Relaxed structures: Fm-3m YB12(110) on Fm-3m Cu(100)

1 cell of YB12(110) on 6 of Cu(100), with [1-10] along [011]; the film is strained by +1.1% and −4.7% in the plane and −0.1% along its normal. The learned potential PET-MAD placed the film on the substrate, for up to three pairs of terminations. DFT then relaxed up to 6 Å on each side of the interface, with the rest of the substrate held and the rest of the film rigid, and the same atoms of each slab alone.

The interface (48 B, 42 Cu and 4 Y atoms), relaxed in r2SCAN+rVV10:
94
Lattice="5.0479 0 0 0 7.5718 0 0 0 34.56" pbc="T T F"
Cu 0 2.523 6.526
Cu 2.524 2.523 6.526
Cu 0 5.047 6.526
Cu 2.524 5.047 6.526
Cu 0 7.57 6.526
Cu 2.524 7.57 6.526
Cu 1.261 1.261 8.244
Cu 3.785 1.261 8.244
Cu 1.261 3.784 8.244
Cu 3.785 3.784 8.244
Cu 1.261 6.308 8.244
Cu 3.785 6.308 8.244
Cu 0.001 0.001 10.022
Cu 2.525 0.001 10.022
Cu 0.001 2.525 10.022
Cu 2.525 2.525 10.022
Cu 0.001 5.049 10.022
Cu 2.525 5.049 10.022
Cu 1.262 1.262 11.775
Cu 3.786 1.262 11.775
Cu 1.262 3.786 11.775
Cu 3.786 3.786 11.775
Cu 1.262 6.31 11.775
Cu 3.786 6.31 11.775
Cu 2.538 2.524 13.533
Cu 2.524 5.063 13.549
Cu 5.031 5.054 13.549
Cu 2.524 7.558 13.549
Cu 5.03 7.567 13.548
Cu 0.017 2.524 13.585
Cu 1.313 1.235 15.296
Cu 3.779 1.248 15.317
Cu 1.314 3.814 15.296
Cu 3.779 3.802 15.317
Cu 1.184 6.311 15.327
Cu 3.742 6.311 15.39
Cu 0.119 2.525 16.894
Cu 2.425 5.063 17.098
Cu 2.425 7.559 17.098
Cu 4.961 0.003 17.223
Cu 4.962 5.048 17.223
Cu 2.69 2.525 17.303
B 1.368 1.168 18.536
B 1.369 3.883 18.537
B 3.616 6.312 18.64
B 4.733 1.549 18.712
B 4.733 3.503 18.711
B 2.237 5.245 19.287
B 2.237 7.378 19.286
B 3.977 0.186 19.517
B 3.978 4.866 19.515
B 0.82 2.526 19.568
B 4.795 6.312 20.189
B 1.394 6.312 20.312
Y 3.182 2.526 20.43
B 2.314 5.064 21.186
B 2.316 7.56 21.185
B 4.041 0.033 21.264
B 0.737 2.526 21.299
B 4.04 5.018 21.263
B 1.544 1.192 22.123
B 4.866 1.233 22.13
B 4.864 3.818 22.128
B 1.542 3.861 22.126
B 3.224 6.312 22.126
B 2.357 2.526 22.959
B 4.025 2.526 22.978
Y 0.662 6.312 22.978
B 1.54 1.243 23.905
B 4.865 1.249 23.896
B 1.543 3.809 23.908
B 4.867 3.804 23.894
B 3.199 6.312 23.896
B 4.056 0.051 24.74
B 4.058 5.003 24.738
B 2.331 0.039 24.774
B 0.689 2.526 24.792
B 2.336 5.01 24.779
Y 3.211 2.524 25.566
B 1.466 6.312 25.576
B 4.849 6.312 25.597
B 4.04 0.032 26.516
B 4.038 5.022 26.514
B 0.722 2.525 26.582
B 2.289 5.122 26.574
B 2.289 7.503 26.571
B 3.275 6.314 27.345
B 4.849 1.191 27.448
B 4.848 3.86 27.441
B 1.477 1.139 27.457
B 1.474 3.912 27.456
B 2.259 2.526 27.943
B 4.019 2.525 28
Y 0.631 6.31 28.143

The strained slab of Fm-3m YB12(110) alone (48 B and 4 Y atoms), relaxed in r2SCAN+rVV10:
52
Lattice="5.0479 0 0 0 7.5718 0 0 0 23.04" pbc="T T F"
B 1.589 1.654 6.716
B 1.591 3.399 6.716
B 0.111 1.062 6.921
B 0.114 3.992 6.918
B 2.874 6.312 7.059
B 2.317 0.245 7.49
B 2.319 4.807 7.492
B 4.092 5.106 7.457
B 4.09 7.519 7.46
B 0.494 2.527 7.767
B 1.55 6.312 8.19
B 4.949 6.312 8.363
Y 3.164 2.526 8.489
B 2.358 0.047 9.322
B 2.355 5.006 9.325
B 4.092 5.113 9.348
B 4.095 7.51 9.351
B 0.555 2.526 9.475
B 1.536 1.229 10.244
B 1.533 3.825 10.246
B 3.12 6.312 10.227
B 4.866 1.153 10.266
B 4.863 3.898 10.264
B 4.059 2.526 11.034
B 2.373 2.526 11.075
Y 0.663 6.312 11.096
B 1.527 1.243 12.033
B 4.851 1.249 12.024
B 1.53 3.809 12.035
B 4.853 3.804 12.021
B 3.186 6.312 12.024
B 2.318 0.039 12.902
B 4.042 0.051 12.868
B 0.676 2.527 12.919
B 2.322 5.01 12.906
B 4.045 5.003 12.866
Y 3.198 2.524 13.693
B 1.453 6.312 13.704
B 4.836 6.312 13.725
B 4.026 0.032 14.644
B 4.024 5.022 14.642
B 0.708 2.526 14.71
B 2.275 5.122 14.701
B 2.276 7.503 14.698
B 3.261 6.314 15.472
B 1.463 1.139 15.585
B 4.836 1.191 15.575
B 1.46 3.912 15.583
B 4.835 3.861 15.568
B 2.246 2.526 16.071
B 4.006 2.525 16.127
Y 0.617 6.31 16.271

The interface (48 B, 42 Cu and 4 Y atoms), relaxed in r2SCAN+rVV10:
94
Lattice="5.0479 0 0 0 7.5718 0 0 0 35.84" pbc="T T F"
Cu 0 2.523 6.757
Cu 2.524 2.523 6.757
Cu 0 5.047 6.757
Cu 2.524 5.047 6.757
Cu 0 7.57 6.757
Cu 2.524 7.57 6.757
Cu 1.261 1.261 8.475
Cu 3.785 1.261 8.475
Cu 1.261 3.784 8.475
Cu 3.785 3.784 8.475
Cu 1.261 6.308 8.475
Cu 3.785 6.308 8.475
Cu 0.001 0.001 10.253
Cu 2.525 0.001 10.253
Cu 0.001 2.525 10.253
Cu 2.525 2.525 10.253
Cu 0.001 5.049 10.253
Cu 2.525 5.049 10.253
Cu 1.262 1.262 12.007
Cu 3.786 1.262 12.007
Cu 1.262 3.786 12.007
Cu 3.786 3.786 12.007
Cu 1.262 6.31 12.007
Cu 3.786 6.31 12.007
Cu 2.446 2.562 13.738
Cu 5.029 7.555 13.743
Cu 2.516 0.006 13.769
Cu 4.965 2.568 13.761
Cu 0.116 5.026 13.893
Cu 2.718 5.005 13.887
Cu 0.929 1.338 15.491
Cu 3.464 1.396 15.517
Cu 1.449 6.263 15.47
Cu 4.028 6.594 15.745
Cu 1.698 3.637 15.814
Cu 4.23 3.662 15.865
Cu 2.065 0.163 17.166
Cu 0.524 5.124 17.343
Cu 2.951 5.171 17.32
Cu 4.622 1.484 17.661
B 3.712 7.096 18.113
B 0.325 7.098 18.223
Cu 1.826 3.005 18.527
Cu 4.255 3.704 18.744
B 2.877 0.87 18.933
B 1.17 0.806 18.985
B 4.467 5.857 19.005
B 3.692 2.047 19.822
B 0.32 2.104 19.826
Y 1.977 5.903 19.868
B 2.837 0.756 20.729
B 1.161 3.362 20.696
B 2.84 3.372 20.702
B 4.506 5.82 20.739
B 1.115 0.767 20.759
B 2 2.049 21.626
B 0.351 4.567 21.596
B 3.652 4.556 21.616
B 0.314 7.126 21.624
B 3.64 7.116 21.604
Y 4.519 2.086 22.405
B 1.166 5.849 22.477
B 2.811 5.848 22.476
B 1.998 2.054 23.373
B 0.325 4.578 23.372
B 3.647 4.59 23.386
B 0.337 7.103 23.396
B 3.655 7.109 23.381
B 1.133 3.362 24.244
B 2.845 3.366 24.236
B 1.135 0.747 24.263
B 2.847 0.745 24.257
B 4.518 5.851 24.28
B 0.29 2.058 25.032
B 3.677 2.059 25.034
Y 1.993 5.856 25.12
B 2.868 0.844 26.036
B 1.099 0.856 26.043
B 1.108 3.261 26.01
B 2.854 3.275 25.999
B 4.518 5.827 26.066
B 3.661 4.483 26.84
B 1.994 2.045 26.939
B 0.303 4.477 26.851
B 0.289 7.227 26.921
B 3.683 7.222 26.918
B 1.108 5.891 27.549
B 2.865 5.888 27.551
Y 4.509 2.109 27.795
B 1.989 2.335 28.621
B 0.298 4.81 28.674
B 3.708 4.802 28.656
B 1.184 3.573 29.205
B 2.802 3.583 29.183

The strained slab of Fm-3m YB12(110) alone (48 B and 4 Y atoms), relaxed in r2SCAN+rVV10:
52
Lattice="5.0479 0 0 0 7.5718 0 0 0 24" pbc="T T F"
B 3.918 7.245 6.322
B 0.35 0.123 6.737
B 3.535 1.051 7.123
B 1.623 0.91 7.419
B 4.514 6.334 7.426
B 0.38 1.99 7.885
B 3.788 2.413 8.019
Y 2.048 5.879 8.063
B 2.79 0.793 8.902
B 1.128 3.314 8.93
B 2.843 3.385 8.947
B 4.59 5.843 9.006
B 1.122 0.87 9.091
B 0.32 4.529 9.83
B 3.609 4.602 9.847
B 3.609 7.131 9.786
B 2.014 2.099 9.941
B 0.286 7.207 9.916
Y 4.51 2.113 10.665
B 1.139 5.867 10.662
B 2.777 5.887 10.691
B 0.32 4.61 11.62
B 3.63 4.644 11.629
B 3.651 7.133 11.605
B 2 2.087 11.653
B 0.347 7.108 11.667
B 1.135 0.778 12.52
B 2.847 0.777 12.514
B 1.133 3.393 12.5
B 2.845 3.397 12.494
B 4.519 5.882 12.537
B 0.29 2.089 13.289
B 3.677 2.09 13.291
Y 1.993 5.887 13.377
B 1.099 0.887 14.299
B 2.868 0.875 14.293
B 1.109 3.292 14.267
B 2.854 3.307 14.256
B 4.519 5.858 14.323
B 0.303 4.508 15.108
B 3.662 4.514 15.097
B 1.994 2.076 15.196
B 0.289 7.258 15.178
B 3.684 7.253 15.175
B 1.109 5.923 15.806
B 2.865 5.92 15.808
Y 4.509 2.14 16.052
B 1.99 2.366 16.878
B 0.299 4.841 16.931
B 3.709 4.833 16.913
B 2.802 3.614 17.44
B 1.184 3.604 17.462

The interface (48 B, 42 Cu and 4 Y atoms), relaxed in r2SCAN+rVV10:
94
Lattice="5.0479 0 0 0 7.5718 0 0 0 35.84" pbc="T T F"
Cu 0 2.523 7.098
Cu 2.524 2.523 7.098
Cu 0 5.047 7.098
Cu 2.524 5.047 7.098
Cu 0 7.57 7.098
Cu 2.524 7.57 7.098
Cu 1.261 1.261 8.816
Cu 3.785 1.261 8.816
Cu 1.261 3.784 8.816
Cu 3.785 3.784 8.816
Cu 1.261 6.308 8.816
Cu 3.785 6.308 8.816
Cu 0.001 0.001 10.594
Cu 2.525 0.001 10.594
Cu 0.001 2.525 10.594
Cu 2.525 2.525 10.594
Cu 0.001 5.049 10.594
Cu 2.525 5.049 10.594
Cu 1.262 1.262 12.348
Cu 3.786 1.262 12.348
Cu 1.262 3.786 12.348
Cu 3.786 3.786 12.348
Cu 1.262 6.31 12.348
Cu 3.786 6.31 12.348
Cu 5.042 2.524 14.136
Cu 0.012 5.09 14.101
Cu 2.541 5.072 14.127
Cu 0.012 7.53 14.101
Cu 2.541 7.547 14.127
Cu 2.511 2.524 14.185
Cu 1.168 1.111 15.873
Cu 3.842 1.14 15.878
Cu 1.168 3.937 15.872
Cu 3.842 3.908 15.878
Cu 1.395 6.309 16.018
Cu 3.922 6.31 16.045
Cu 2.444 2.524 17.026
Cu 2.672 0.046 17.878
Cu 0.177 0.065 17.897
Cu 4.691 2.523 17.874
Cu 0.177 4.981 17.897
Cu 2.672 5.002 17.877
B 3.793 6.309 19.196
Y 2.031 2.523 19.431
B 0.426 6.309 19.476
B 1.207 0.158 20.001
B 1.207 4.889 20.002
B 2.896 0.029 20.05
B 4.495 2.523 20.084
B 2.896 5.018 20.05
B 1.833 6.309 20.851
B 3.7 1.225 20.976
B 0.376 1.319 20.961
B 0.376 3.728 20.961
B 3.7 3.822 20.976
Y 4.457 6.309 21.82
B 1.209 2.523 21.929
B 2.867 2.523 21.899
B 1.868 6.309 22.674
B 3.657 1.203 22.755
B 0.331 1.261 22.76
B 0.331 3.785 22.76
B 3.657 3.843 22.755
B 1.096 0.035 23.605
B 1.096 5.012 23.605
B 2.833 5.075 23.576
B 2.833 7.543 23.576
B 4.461 2.523 23.655
Y 1.974 2.524 24.512
B 0.279 6.309 24.509
B 3.665 6.308 24.509
B 2.835 0.024 25.386
B 1.105 0.058 25.37
B 4.468 2.523 25.428
B 1.106 4.989 25.37
B 2.835 5.024 25.387
B 1.904 6.311 26.171
B 0.339 1.247 26.294
B 3.669 1.184 26.271
B 0.341 3.8 26.292
B 3.668 3.859 26.272
B 1.232 2.523 27.101
Y 4.502 6.307 27.07
B 2.913 2.522 27.299
B 1.802 6.311 27.919
B 3.658 1.039 28.087
B 3.655 4.005 28.092
B 0.406 1.476 28.21
B 0.406 3.573 28.206
B 1.495 0.309 28.671
B 4.108 2.522 28.669
B 1.487 4.747 28.671
B 2.937 5.443 28.877
B 2.939 7.177 28.877

The strained slab of Fm-3m YB12(110) alone (48 B and 4 Y atoms), relaxed in r2SCAN+rVV10:
52
Lattice="5.0479 0 0 0 7.5718 0 0 0 23.04" pbc="T T F"
Y 2.023 2.522 6.655
B 0.518 6.307 6.896
B 3.52 6.31 6.896
B 1.147 0.133 7.437
B 2.886 0.133 7.435
B 4.539 2.523 7.447
B 1.151 4.911 7.435
B 2.89 4.913 7.437
B 0.37 1.329 8.341
B 3.671 1.324 8.341
B 0.373 3.715 8.339
B 3.673 3.723 8.343
B 2.018 6.309 8.26
B 1.202 2.523 9.324
B 2.848 2.523 9.318
Y 4.542 6.309 9.281
B 0.359 1.228 10.14
B 3.686 1.22 10.14
B 0.358 3.818 10.139
B 3.684 3.824 10.142
B 2.013 6.309 10.091
B 1.153 0.015 10.992
B 2.884 0.006 10.995
B 4.536 2.522 11.044
B 1.152 5.031 10.991
B 2.882 5.038 10.996
Y 2.027 2.523 11.907
B 0.332 6.308 11.905
B 3.718 6.308 11.905
B 2.888 0.023 12.782
B 1.158 0.057 12.765
B 4.521 2.522 12.823
B 1.159 4.989 12.766
B 2.888 5.023 12.782
B 1.957 6.31 13.566
B 0.392 1.247 13.69
B 3.722 1.183 13.667
B 0.394 3.799 13.687
B 3.721 3.859 13.667
B 1.285 2.522 14.496
Y 4.555 6.306 14.465
B 2.966 2.521 14.695
B 1.855 6.31 15.314
B 3.711 1.038 15.483
B 3.708 4.004 15.488
B 0.459 1.476 15.606
B 0.459 3.572 15.602
B 1.548 0.308 16.066
B 4.161 2.521 16.064
B 1.54 4.746 16.067
B 2.99 5.442 16.272
B 2.992 7.176 16.273
